Relaxed crystal structures

La4B6O15 (C2/c), relaxed in r2SCAN:
{"group": "C2/c", "cell": {"a": 12.182, "b": 4.486, "c": 19.777, "beta": 97.54}, "sites": [["La", "8f", 0.1216, 0.2101, 0.0935], ["La", "8f", 0.1416, 0.2121, 0.3035], ["B", "8f", 0.06, 0.282, 0.6943], ["B", "8f", 0.1051, 0.2899, 0.9107], ["B", "8f", 0.1735, 0.1996, 0.4726], ["O", "4e", 0, 0.8452, 0.25], ["O", "8f", 0.0023, 0.1833, 0.6253], ["O", "8f", 0.0585, 0.3985, 0.1955], ["O", "8f", 0.0931, 0.3918, 0.4326], ["O", "8f", 0.1303, 0.1025, 0.972], ["O", "8f", 0.1698, 0.1508, 0.7012], ["O", "8f", 0.1873, 0.2702, 0.8642], ["O", "8f", 0.2091, 0.2864, 0.5461]]}

B2O3 (I213), relaxed in r2SCAN:
{"group": "I2_13", "cell": {"a": 13.789}, "sites": [["B", "24c", 0.1941, 0.077, 0.2033], ["O", "24c", 0.122, 0.2393, 0.1126], ["O", "12b", 0.2331, 0, 0.25]]}

B2O3 (Ia-3), relaxed in r2SCAN:
{"group": "Ia-3", "cell": {"a": 12.851}, "sites": [["B", "48e", 0.2236, 0.088, 0.214], ["O", "48e", 0.1287, 0.2643, 0.138], ["O", "24d", 0.2688, 0, 0.25]]}

B2O3 (P3121), relaxed in r2SCAN:
{"group": "P3_121", "cell": {"a": 17.242, "c": 3.676}, "sites": [["B", "6c", 0.4565, 0.0819, 0.2704], ["B", "6c", 0.6137, 0.1808, 0.2425], ["B", "6c", 0.5137, 0.2302, 0.0537], ["O", "6c", 0.5984, 0.241, 0.0576], ["O", "6c", 0.5423, 0.1008, 0.3538], ["O", "6c", 0.4419, 0.1477, 0.1325], ["O", "6c", 0.6991, 0.2005, 0.3194], ["O", "3a", 0.3844, 0, "1/3"]]}

B2O3 (P3121), relaxed in r2SCAN:
{"group": "P3_121", "cell": {"a": 16.935, "c": 3.675}, "sites": [["B", "6c", 0.6358, 0.0826, 0.2585], ["B", "6c", 0.7333, 0.2426, 0.2103], ["B", "6c", 0.5782, 0.1748, 0.0252], ["O", "6c", 0.6657, 0.248, 0.0241], ["O", "6c", 0.7186, 0.1594, 0.3268], ["O", "6c", 0.5646, 0.0902, 0.1156], ["O", "6c", 0.8139, 0.3197, 0.2856], ["O", "3a", 0.6265, 0, "1/3"]]}

La3O3(BO3) (P-3), relaxed in r2SCAN:
{"group": "P-3", "cell": {"a": 7.247, "c": 7.014}, "sites": [["La", "6g", 0.345, -0.0063, 0.2814], ["B", "2d", "1/3", "2/3", 0.018], ["O", "6g", 0.3179, -0.0384, 0.6235], ["O", "6g", 0.2824, 0.458, 0.0278]]}

LaBO3 (Cc), relaxed in r2SCAN:
{"group": "Cc", "cell": {"a": 12.638, "b": 7.323, "c": 9.875, "beta": 114.72}, "sites": [["La", "4a", 0.25, 0.7493, 0], ["La", "4a", 0.075, 0.2302, -0.002], ["La", "4a", 0.9208, 0.758, 0.0012], ["B", "4a", -0.0031, 0.4621, 0.25], ["B", "4a", 0.1965, 0.8997, 0.2566], ["B", "4a", 0.8058, 0.8854, 0.2425], ["O", "4a", -0.0111, 0.6499, 0.2511], ["O", "4a", 0.049, 0.3749, 0.3864], ["O", "4a", 0.9556, 0.3795, 0.1107], ["O", "4a", 0.2958, 0.8269, 0.254], ["O", "4a", 0.1968, 0.9323, 0.3946], ["O", "4a", 0.1036, 0.9263, 0.1199], ["O", "4a", 0.719, 0.7738, 0.2443], ["O", "4a", 0.8006, 0.9387, 0.1059], ["O", "4a", 0.8894, 0.9393, 0.3801]]}

LaBO3 (Pm), relaxed in r2SCAN:
{"group": "Pm", "cell": {"a": 7.064, "b": 9.091, "c": 7.055, "beta": 120.1}, "sites": [["La", "2c", 0.667, 0.2514, 0], ["La", "2c", -0.0178, 0.2516, 0.6629], ["La", "2c", 0.3199, 0.2513, 0.3323], ["B", "1a", 0.3836, 0, 0.0072], ["B", "1a", -0.0247, 0, 0.3831], ["B", "1a", 0.6041, 0, 0.599], ["O", "1a", 0.5922, 0, 0.0379], ["O", "1a", 0.9396, 0, 0.5565], ["O", "1a", 0.4283, 0, 0.3907], ["O", "2c", 0.2881, 0.1366, 0.9855], ["O", "2c", 0.0002, 0.1364, 0.3112], ["O", "2c", 0.6765, 0.1366, 0.6951], ["B", "1b", 0.0961, 0.5, -0.0024], ["B", "1b", 0.324, 0.5, 0.7682], ["B", "1b", 0.5528, 0.5, 0.2263], ["O", "1b", 0.5256, 0.5, -0.0018], ["O", "1b", 0.3246, 0.5, 0.1979], ["O", "1b", 0.1242, 0.5, 0.7978], ["O", "2c", -0.0121, 0.3642, -0.0021], ["O", "2c", 0.3236, 0.363, 0.6611], ["O", "2c", 0.6602, 0.363, 0.3346]]}

LaBO3 (Pmma), relaxed in r2SCAN:
{"group": "Pmma", "cell": {"a": 9.059, "b": 16.748, "c": 7.032}, "sites": [["La", "2a", 0, 0, 0], ["La", "2b", 0, 0.5, 0], ["La", "4g", 0, 0.2361, 0], ["La", "4h", 0, 0.1211, 0.5], ["La", "4h", 0, 0.3789, 0.5], ["B", "2e", 0.25, 0, 0.434], ["B", "2f", 0.25, 0.5, 0.2786], ["B", "4k", 0.25, 0.0829, 0.7812], ["B", "4k", 0.25, 0.268, 0.3518], ["B", "4k", 0.25, 0.3533, 0.8705], ["O", "2e", 0.25, 0, 0.8674], ["O", "2f", 0.25, 0.5, 0.0837], ["O", "4i", 0.1134, 0, 0.3276], ["O", "4j", 0.1133, 0.5, 0.3648], ["O", "4k", 0.25, 0.0732, 0.5656], ["O", "4k", 0.25, 0.2851, 0.9793], ["O", "4k", 0.25, 0.3444, 0.4207], ["O", "8l", 0.1125, 0.1214, 0.8349], ["O", "8l", 0.1134, 0.3837, 0.8181], ["O", "8l", 0.1144, 0.2313, 0.3264]]}

LaBO3 (Cmcm), relaxed in r2SCAN:
{"group": "Cmcm", "cell": {"a": 29.684, "b": 6.989, "c": 9.017}, "sites": [["La", "4a", 0, 0, 0], ["La", "8e", 0.1335, 0, 0], ["La", "8e", 0.5688, 0, 0], ["La", "8e", 0.717, 0, 0], ["B", "4c", 0, 0.4331, 0.25], ["B", "8g", 0.0469, 0.7813, 0.25], ["O", "4c", 0, 0.867, 0.25], ["O", "8g", 0.0414, 0.5646, 0.25], ["O", "8f", 0, 0.3269, 0.1128], ["O", "16h", 0.0685, 0.8352, 0.1121], ["B", "8g", 0.1505, 0.3685, 0.25], ["O", "8g", 0.1901, 0.4692, 0.25], ["O", "16h", 0.1315, 0.3246, 0.1141], ["B", "8g", 0.2009, 0.8678, 0.25], ["O", "8g", 0.1607, 0.9644, 0.25], ["O", "16h", 0.2198, 0.8251, 0.1133]]}
